Relaxed crystal structures

LaNbSi (P4/nmm), relaxed in r2SCAN+rVV10:
{"group": "P4/nmm", "origin": 2, "cell": {"a": 4.064, "c": 8.39}, "sites": [["La", "2c", 0.25, 0.25, 0.352], ["Nb", "2a", 0.75, 0.25, 0], ["Si", "2c", 0.25, 0.25, 0.7877]]}

La2O (R-3m), relaxed in r2SCAN+rVV10:
{"group": "R-3m", "cell": {"a": 3.746, "c": 18.822}, "sites": [["La", "6c", 0, 0, 0.26], ["O", "3a", 0, 0, 0]]}
